Relaxed structures from a DFT study of interstitial Cu at the 30° Shockley partial in Ge (Fd-3m)

They can include metastable forms and reference structures, such as a clean host or a free molecule. Learned potentials proposed many of the starting structures, and made any amorphous part.

The defect in the dipole's cell (CuGe576, charge -1), relaxed in r2SCAN:
577
Lattice="21.4749 -19.7064 0.976 20.3655 19.7064 -0.8394 0 0 16.0607" pbc="T T T"
Ge 12.514 9.428 -0.339
Ge 28.771 10.25 -0.286
Ge 17.224 6.146 -0.165
Ge 26.494 6.96 -0.191
Ge 19.526 9.417 -0.151
Ge 26.471 9.41 -0.199
Ge 14.854 10.241 -0.218
Ge 14.879 12.711 -0.196
Ge 21.941 2.86 -0.053
Ge 17.279 3.687 -0.096
Ge 24.244 3.683 -0.08
Ge 24.188 6.138 -0.136
Ge 19.546 6.959 -0.136
Ge 21.846 10.235 -0.147
Ge 21.854 12.693 -0.118
Ge 17.222 13.517 -0.125
Ge 24.169 13.514 -0.145
Ge 24.208 15.971 -0.079
Ge 17.284 15.977 -0.049
Ge 19.626 16.808 -0.023
Ge 19.747 -0.417 0.084
Ge 15.198 0.405 0.071
Ge 22.047 0.404 0.06
Ge 12.935 -0.43 0.152
Ge 12.97 -2.902 0.285
Ge 26.877 -2.865 0.269
Ge 29.328 -6.945 0.426
Ge 10.747 -6.305 0.458
Ge 31.663 -6.082 0.526
Ge 10.741 -3.898 0.458
Ge 31.662 -3.586 0.464
Ge 8.409 -7.025 0.581
Ge 6.143 -2.892 0.699
Ge 34.035 -2.818 0.867
Ge 6.209 -0.407 0.873
Ge 3.955 0.43 0.971
Ge 41.318 -0.427 1.116
Ge 39.039 0.412 1.176
Ge 4.234 2.889 1.2
Ge 34.294 -0.367 1.324
Ge 6.603 3.689 1.28
Ge 6.649 6.157 1.367
Ge 34.559 3.75 1.48
Ge 34.579 6.192 1.532
Ge 8.997 6.943 1.579
Ge 11.347 10.275 1.64
Ge 32.243 3.007 1.694
Ge 13.712 6.139 1.745
Ge 29.939 7.041 1.692
Ge 29.932 9.471 1.706
Ge 9.602 -0.653 1.792
Ge 11.435 2.811 1.752
Ge 13.755 3.672 1.831
Ge 27.657 6.159 1.812
Ge 16.042 6.96 1.827
Ge 16.03 9.423 1.803
Ge 25.313 10.228 1.818
Ge 25.313 12.678 1.843
Ge 18.456 2.863 1.937
Ge 25.407 2.869 1.936
Ge 20.768 3.681 1.942
Ge 27.7 3.704 1.866
Ge 20.711 6.138 1.882
Ge 23.024 6.956 1.871
Ge 23.001 9.411 1.857
Ge 18.36 10.236 1.854
Ge 18.378 12.697 1.884
Ge 20.705 13.517 1.901
Ge 30.085 -0.385 2.01
Ge 20.759 15.975 1.975
Ge 23.082 16.806 1.955
Ge 16.285 -0.42 2.132
Ge 23.221 -0.418 2.077
Ge 11.751 0.384 2.132
Ge 18.583 0.408 2.089
Ge 25.507 0.412 2.05
Ge 18.769 -16.82 2.189
Ge 21.089 -15.987 2.17
Ge 21.137 -13.529 2.245
Ge 21.063 -3.693 2.21
Ge 16.42 -2.876 2.224
Ge 23.373 -2.873 2.216
Ge 16.519 -12.694 2.301
Ge 23.463 -12.708 2.262
Ge 16.521 -10.243 2.33
Ge 23.479 -10.247 2.294
Ge 18.832 -9.424 2.29
Ge 25.808 -9.431 2.343
Ge 18.809 -6.969 2.279
Ge 25.797 -6.967 2.323
Ge 14.171 -6.166 2.345
Ge 21.121 -6.149 2.268
Ge 14.129 -3.712 2.291
Ge 28.081 -3.675 2.32
Ge 32.249 0.645 2.342
Ge 28.125 -6.142 2.404
Ge 9.583 -3.01 2.432
Ge 30.401 -2.812 2.398
Ge 30.493 -10.276 2.51
Ge 11.892 -9.46 2.456
Ge 11.88 -7.021 2.48
Ge 32.842 -6.944 2.569
Ge 7.254 -6.214 2.607
Ge 7.277 -3.776 2.652
Ge 35.192 -6.155 2.776
Ge 7.581 0.375 2.801
Ge 35.236 -3.685 2.856
Ge 37.612 -2.894 2.942
Ge 2.852 -0.428 2.975
Ge 0.576 0.416 3.035
Ge 37.909 -0.437 3.17
Ge 35.649 0.391 3.264
Ge 7.802 2.824 3.27
Ge 35.695 2.877 3.44
Ge 10.176 6.082 3.623
Ge 33.426 7.005 3.561
Ge 10.173 3.585 3.685
Ge 31.1 3.884 3.681
Ge 31.086 6.292 3.692
Ge 12.511 6.941 3.725
Ge 12.515 9.426 3.677
Ge 28.777 10.258 3.737
Ge 26.496 6.972 3.826
Ge 26.473 9.423 3.817
Ge 14.853 10.242 3.797
Ge 14.875 12.713 3.821
Ge 14.95 2.856 3.884
Ge 28.867 2.893 3.867
Ge 17.272 3.68 3.924
Ge 24.243 3.688 3.937
Ge 17.218 6.141 3.854
Ge 24.191 6.143 3.88
Ge 19.541 6.956 3.883
Ge 19.525 9.416 3.865
Ge 21.846 10.235 3.87
Ge 21.86 12.694 3.898
Ge 17.217 13.518 3.893
Ge 24.18 13.514 3.87
Ge 24.229 15.974 3.934
Ge 28.911 0.42 4
Ge 21.942 2.863 3.963
Ge 17.273 15.979 3.974
Ge 19.612 16.807 3.996
Ge 19.776 -0.415 4.093
Ge 26.64 -0.409 4.086
Ge 15.076 0.403 4.122
Ge 22.065 0.408 4.074
Ge 22.226 -16.817 4.168
Ge 17.632 -15.985 4.219
Ge 24.564 -15.985 4.193
Ge 17.591 -3.698 4.233
Ge 24.557 -3.694 4.247
Ge 19.892 -2.871 4.206
Ge 12.769 -0.455 4.232
Ge 17.668 -13.527 4.289
Ge 24.621 -13.524 4.273
Ge 19.983 -12.705 4.262
Ge 26.96 -12.712 4.34
Ge 19.991 -10.246 4.294
Ge 15.364 -9.426 4.347
Ge 22.311 -9.427 4.299
Ge 15.342 -6.976 4.34
Ge 22.291 -6.969 4.285
Ge 17.647 -6.152 4.287
Ge 24.612 -6.153 4.314
Ge 12.972 -2.902 4.308
Ge 26.872 -2.859 4.288
Ge 13.065 -10.27 4.429
Ge 26.986 -10.242 4.365
Ge 29.334 -6.943 4.439
Ge 29.325 -9.427 4.488
Ge 10.699 -6.171 4.484
Ge 31.673 -6.087 4.536
Ge 10.684 -3.709 4.491
Ge 31.685 -3.592 4.472
Ge 8.401 -7.007 4.603
Ge 6.189 -2.926 4.709
Ge 6.407 -0.459 4.826
Ge 34.079 -2.848 4.866
Ge 4.107 0.407 4.943
Ge 32.305 0.645 4.915
Ge 34.453 -0.413 5.238
Ge 41.255 -0.427 5.16
Ge 38.979 0.413 5.227
Ge 4.257 2.878 5.206
Ge 6.617 3.68 5.276
Ge 6.657 6.151 5.372
Ge 34.585 3.771 5.469
Ge 34.588 6.208 5.544
Ge 32.286 2.997 5.59
Ge 9.002 6.942 5.589
Ge 29.942 7.034 5.73
Ge 29.935 9.465 5.731
Ge 11.346 10.275 5.654
Ge 11.404 2.794 5.783
Ge 13.701 6.127 5.767
Ge 27.656 6.159 5.826
Ge 16.033 6.953 5.844
Ge 16.026 9.42 5.819
Ge 25.312 10.225 5.838
Ge 30.266 -0.357 5.931
Ge 25.407 2.87 5.95
Ge 13.737 3.655 5.852
Ge 27.7 3.704 5.87
Ge 20.714 6.138 5.898
Ge 23.026 6.956 5.888
Ge 23 9.409 5.875
Ge 18.358 10.234 5.869
Ge 18.378 12.696 5.898
Ge 25.308 12.674 5.868
Ge 20.706 13.517 5.914
Ge 18.461 2.864 5.953
Ge 20.771 3.682 5.959
Ge 20.762 15.977 5.985
Ge 23.088 16.809 5.963
Ge 16.321 -0.421 6.103
Ge 23.212 -0.418 6.105
Ge 18.609 0.409 6.081
Ge 25.497 0.414 6.081
Ge 18.758 -16.818 6.209
Ge 21.082 -15.985 6.19
Ge 21.063 -3.692 6.227
Ge 16.425 -2.878 6.232
Ge 23.372 -2.872 6.233
Ge 21.133 -13.525 6.263
Ge 16.528 -12.687 6.312
Ge 23.459 -12.701 6.28
Ge 16.524 -10.238 6.344
Ge 23.481 -10.24 6.31
Ge 18.835 -9.421 6.308
Ge 18.809 -6.966 6.298
Ge 25.806 -6.957 6.337
Ge 21.121 -6.148 6.286
Ge 14.134 -3.715 6.312
Ge 28.104 -3.655 6.331
Ge 11.576 0.357 6.256
Ge 11.894 -9.465 6.44
Ge 25.812 -9.423 6.36
Ge 11.885 -7.029 6.441
Ge 14.177 -6.169 6.353
Ge 28.138 -6.128 6.415
Ge 30.439 -2.794 6.399
Ge 30.494 -10.278 6.524
Ge 32.838 -6.945 6.588
Ge 7.247 -6.221 6.64
Ge 9.551 -3 6.583
Ge 7.256 -3.785 6.707
Ge 35.187 -6.162 6.798
Ge 35.23 -3.695 6.887
Ge 2.902 -0.423 6.936
Ge 7.399 0.414 6.926
Ge 37.593 -2.888 6.965
Ge 0.615 0.415 7.011
Ge 37.788 -0.42 7.21
Ge 9.534 -0.648 7.259
Ge 35.503 0.436 7.305
Ge 7.767 2.848 7.304
Ge 35.663 2.906 7.46
Ge 10.167 6.088 7.643
Ge 33.427 7.011 7.574
Ge 10.155 3.594 7.707
Ge 31.148 3.739 7.658
Ge 31.123 6.186 7.683
Ge 12.505 6.944 7.742
Ge 12.512 9.429 7.693
Ge 26.497 6.959 7.845
Ge 26.473 9.409 7.834
Ge 14.853 10.24 7.814
Ge 28.775 10.243 7.758
Ge 14.876 12.711 7.839
Ge 29.042 0.437 7.939
Ge 14.964 2.854 7.897
Ge 28.873 2.891 7.865
Ge 17.278 3.688 7.938
Ge 17.223 6.147 7.868
Ge 24.19 6.138 7.897
Ge 19.545 6.96 7.897
Ge 19.525 9.418 7.881
Ge 21.845 10.235 7.886
Ge 21.852 12.694 7.915
Ge 17.218 13.521 7.905
Ge 24.168 13.514 7.888
Ge 21.944 2.859 7.98
Ge 24.247 3.683 7.954
Ge 17.277 15.983 7.986
Ge 24.207 15.971 7.954
Ge 19.619 16.81 8.008
Ge 19.75 -0.416 8.121
Ge 26.741 -0.404 8.055
Ge 15.197 0.405 8.105
Ge 22.052 0.404 8.102
Ge 22.232 -16.818 8.178
Ge 17.616 -15.986 8.238
Ge 24.571 -15.989 8.198
Ge 19.888 -2.871 8.223
Ge 12.934 -0.43 8.185
Ge 17.66 -13.527 8.307
Ge 24.624 -13.527 8.281
Ge 19.978 -12.705 8.28
Ge 26.965 -12.721 8.35
Ge 19.992 -10.246 8.31
Ge 22.312 -9.425 8.315
Ge 22.297 -6.966 8.299
Ge 17.638 -6.15 8.304
Ge 24.619 -6.147 8.327
Ge 17.586 -3.694 8.25
Ge 24.568 -3.687 8.258
Ge 12.97 -2.902 8.317
Ge 26.888 -2.856 8.298
Ge 13.048 -10.249 8.445
Ge 26.987 -10.248 8.378
Ge 15.359 -9.431 8.364
Ge 15.333 -6.98 8.358
Ge 29.324 -9.429 8.501
Ge 29.33 -6.944 8.455
Ge 10.748 -6.306 8.49
Ge 10.741 -3.899 8.49
Ge 31.675 -3.591 8.492
Ge 8.411 -7.03 8.619
Ge 31.665 -6.085 8.554
Ge 6.143 -2.891 8.733
Ge 34.054 -2.838 8.885
Ge 6.21 -0.407 8.906
Ge 3.955 0.43 9.004
Ge 41.287 -0.424 9.145
Ge 38.997 0.411 9.211
Ge 4.233 2.889 9.231
Ge 34.3 -0.391 9.269
Ge 6.603 3.689 9.311
Ge 6.648 6.157 9.398
Ge 34.555 3.763 9.504
Ge 34.58 6.199 9.56
Ge 8.996 6.944 9.609
Ge 32.257 2.973 9.666
Ge 29.97 6.984 9.723
Ge 29.948 9.429 9.736
Ge 11.344 10.279 9.671
Ge 9.603 -0.654 9.825
Ge 11.435 2.812 9.784
Ge 13.711 6.14 9.777
Ge 27.67 6.147 9.839
Ge 16.027 9.427 9.837
Ge 13.754 3.673 9.862
Ge 27.72 3.692 9.891
Ge 20.713 6.137 9.914
Ge 16.04 6.962 9.859
Ge 23.026 6.955 9.904
Ge 23.002 9.409 9.889
Ge 18.358 10.238 9.884
Ge 25.314 10.226 9.85
Ge 18.374 12.699 9.914
Ge 25.314 12.676 9.875
Ge 20.701 13.519 9.932
Ge 30.142 -0.381 9.99
Ge 18.458 2.862 9.969
Ge 25.425 2.863 9.96
Ge 20.771 3.68 9.974
Ge 20.754 15.978 10.006
Ge 23.077 16.807 9.986
Ge 23.266 -0.416 10.102
Ge 18.585 0.407 10.123
Ge 25.573 0.408 10.071
Ge 18.754 -16.82 10.222
Ge 21.079 -15.989 10.201
Ge 21.069 -3.69 10.24
Ge 23.382 -2.871 10.246
Ge 16.286 -0.421 10.165
Ge 11.75 0.384 10.164
Ge 32.31 0.625 10.211
Ge 21.133 -13.53 10.276
Ge 16.52 -12.692 10.332
Ge 23.46 -12.709 10.293
Ge 23.479 -10.247 10.325
Ge 18.833 -9.422 10.321
Ge 18.812 -6.967 10.309
Ge 21.125 -6.147 10.298
Ge 14.129 -3.715 10.322
Ge 28.092 -3.672 10.348
Ge 16.42 -2.878 10.255
Ge 16.523 -10.242 10.36
Ge 25.808 -9.43 10.373
Ge 25.799 -6.966 10.352
Ge 14.171 -6.17 10.377
Ge 28.127 -6.139 10.433
Ge 30.412 -2.807 10.421
Ge 30.491 -10.275 10.541
Ge 11.896 -9.467 10.487
Ge 11.881 -7.028 10.51
Ge 9.583 -3.011 10.463
Ge 32.837 -6.939 10.605
Ge 7.255 -6.216 10.641
Ge 7.278 -3.777 10.684
Ge 35.187 -6.153 10.81
Ge 7.582 0.376 10.832
Ge 35.23 -3.685 10.896
Ge 37.6 -2.886 10.976
Ge 2.842 -0.426 11.002
Ge 0.562 0.416 11.061
Ge 37.843 -0.423 11.211
Ge 35.559 0.398 11.287
Ge 7.802 2.825 11.3
Ge 35.66 2.88 11.475
Ge 33.426 6.993 11.596
Ge 10.172 3.587 11.716
Ge 31.14 3.778 11.716
Ge 10.176 6.084 11.654
Ge 31.11 6.211 11.736
Ge 12.513 9.429 11.709
Ge 12.51 6.944 11.756
Ge 26.478 9.414 11.846
Ge 14.85 10.248 11.831
Ge 28.787 10.239 11.761
Ge 14.95 2.855 11.914
Ge 28.879 2.881 11.899
Ge 17.217 6.141 11.884
Ge 24.199 6.138 11.907
Ge 19.541 6.957 11.912
Ge 26.507 6.962 11.854
Ge 19.524 9.416 11.894
Ge 21.845 10.235 11.899
Ge 14.87 12.72 11.857
Ge 21.859 12.695 11.927
Ge 17.213 13.52 11.924
Ge 24.179 13.515 11.899
Ge 29.009 0.421 12.018
Ge 21.952 2.861 11.991
Ge 17.272 3.68 11.954
Ge 24.255 3.682 11.963
Ge 17.267 15.98 12.003
Ge 24.227 15.974 11.963
Ge 19.606 16.809 12.027
Ge 19.791 -0.416 12.119
Ge 26.715 -0.406 12.123
Ge 22.088 0.405 12.095
Ge 22.219 -16.818 12.198
Ge 24.558 -15.986 12.223
Ge 19.895 -2.872 12.235
Ge 15.074 0.402 12.152
Ge 17.607 -15.992 12.253
Ge 17.659 -13.533 12.322
Ge 24.618 -13.525 12.303
Ge 19.976 -12.708 12.293
Ge 19.989 -10.248 12.325
Ge 22.309 -9.428 12.329
Ge 22.293 -6.968 12.315
Ge 17.648 -6.154 12.317
Ge 24.615 -6.152 12.344
Ge 17.593 -3.699 12.263
Ge 24.566 -3.692 12.276
Ge 12.972 -2.904 12.338
Ge 26.883 -2.86 12.318
Ge 12.768 -0.456 12.262
Ge 26.958 -12.713 12.37
Ge 26.984 -10.243 12.396
Ge 15.363 -9.432 12.379
Ge 15.343 -6.98 12.371
Ge 13.064 -10.28 12.462
Ge 29.322 -9.427 12.518
Ge 29.329 -6.943 12.471
Ge 10.7 -6.176 12.514
Ge 10.684 -3.713 12.521
Ge 31.675 -3.579 12.512
Cu 32.319 0.672 12.52
Ge 8.405 -7.021 12.629
Ge 31.662 -6.075 12.57
Ge 6.186 -2.924 12.737
Ge 34.062 -2.834 12.901
Ge 6.404 -0.457 12.852
Ge 4.104 0.409 12.968
Ge 41.242 -0.425 13.187
Ge 4.256 2.878 13.234
Ge 34.324 -0.393 13.288
Ge 38.961 0.411 13.253
Ge 6.617 3.681 13.305
Ge 6.657 6.152 13.401
Ge 34.557 3.755 13.521
Ge 34.58 6.194 13.582
Ge 9.002 6.944 13.619
Ge 32.277 2.913 13.713
Ge 11.345 10.281 13.685
Ge 11.404 2.794 13.812
Ge 13.701 6.127 13.796
Ge 29.955 7.009 13.756
Ge 16.026 9.42 13.848
Ge 29.94 9.446 13.758
Ge 13.737 3.655 13.882
Ge 27.708 3.694 13.905
Ge 20.715 6.137 13.925
Ge 27.662 6.15 13.858
Ge 16.033 6.954 13.873
Ge 23.028 6.953 13.913
Ge 23.002 9.408 13.902
Ge 18.358 10.234 13.898
Ge 25.313 10.223 13.864
Ge 18.379 12.695 13.925
Ge 25.308 12.672 13.894
Ge 20.706 13.517 13.942
Ge 18.463 2.863 13.98
Ge 25.414 2.865 13.981
Ge 20.774 3.681 13.985
Ge 20.763 15.977 14.012
Ge 23.088 16.809 13.991
Ge 16.324 -0.422 14.129
Ge 23.229 -0.419 14.131
Ge 30.243 -0.341 14.062
Ge 18.613 0.408 14.103
Ge 25.522 0.408 14.104
Ge 18.747 -16.821 14.24
Ge 21.072 -15.987 14.22
Ge 21.129 -13.529 14.293
Ge 16.52 -12.695 14.347
Ge 23.455 -12.704 14.31
Ge 23.477 -10.244 14.341
Ge 18.832 -9.424 14.338
Ge 18.808 -6.969 14.328
Ge 21.121 -6.15 14.316
Ge 14.134 -3.717 14.342
Ge 21.065 -3.693 14.257
Ge 16.425 -2.879 14.261
Ge 23.375 -2.874 14.262
Ge 11.575 0.358 14.285
Ge 16.522 -10.244 14.377
Ge 25.807 -9.428 14.391
Ge 25.8 -6.963 14.369
Ge 14.177 -6.171 14.383
Ge 28.129 -6.135 14.449
Ge 28.097 -3.667 14.363
Ge 30.416 -2.789 14.442
Ge 11.895 -9.471 14.472
Ge 11.885 -7.033 14.472
Ge 30.494 -10.275 14.554
Ge 32.835 -6.937 14.618
Ge 9.55 -3 14.611
Ge 7.247 -6.223 14.661
Ge 7.255 -3.786 14.732
Ge 35.182 -6.145 14.835
Ge 35.22 -3.671 14.921
Ge 32.421 0.617 14.856
Ge 37.595 -2.887 14.998
Ge 2.904 -0.422 14.961
Ge 0.618 0.416 15.033
Ge 7.398 0.415 14.954
Ge 9.532 -0.647 15.286
Ge 37.813 -0.426 15.26
Ge 7.766 2.849 15.333
Ge 35.518 0.41 15.351
Ge 35.661 2.889 15.495
Ge 33.42 7.01 15.612
Ge 10.155 3.594 15.737
Ge 31.123 3.771 15.727
Ge 10.167 6.088 15.673
Ge 31.108 6.212 15.751
Ge 12.506 6.944 15.771
Ge 14.964 2.854 15.925
Ge 28.857 2.887 15.919
Ge 28.965 0.426 16.014
Ge 26.686 -0.412 16.131
Ge 22.233 -16.818 16.204
Ge 24.572 -15.989 16.226
Ge 17.612 -15.991 16.274
Ge 17.659 -13.532 16.339
Ge 24.625 -13.528 16.31
Ge 19.976 -12.708 16.311
Ge 19.99 -10.249 16.341
Ge 22.309 -9.428 16.345
Ge 22.292 -6.97 16.331
Ge 17.638 -6.151 16.334
Ge 17.585 -3.694 16.28
Ge 24.56 -3.694 16.291
Ge 19.888 -2.872 16.252
Ge 26.965 -12.721 16.38
Ge 26.986 -10.249 16.408
Ge 15.357 -9.43 16.395
Ge 15.333 -6.98 16.389
Ge 24.613 -6.153 16.359
Ge 13.048 -10.25 16.479
Ge 29.323 -9.43 16.533
